Relaxed crystal structures

Zr6ZnIn5 (Cmmm), relaxed in r2SCAN:
{"group": "Cmmm", "cell": {"a": 4.41, "b": 13.254, "c": 8.771}, "sites": [["Zr", "4k", 0, 0, 0.242], ["Zr", "8n", 0, 0.3347, 0.2441], ["Zn", "2b", 0.5, 0, 0], ["In", "2c", 0.5, 0, 0.5], ["In", "4i", 0, 0.163, 0], ["In", "4j", 0, 0.1666, 0.5]]}

HoZnIn (P63/mmc), relaxed in r2SCAN:
{"group": "P6_3/mmc", "cell": {"a": 4.604, "c": 7.225}, "sites": [["Ho", "2a", 0, 0, 0], ["Zn", "2c", "1/3", "2/3", 0.25], ["In", "2d", "1/3", "2/3", 0.75]]}
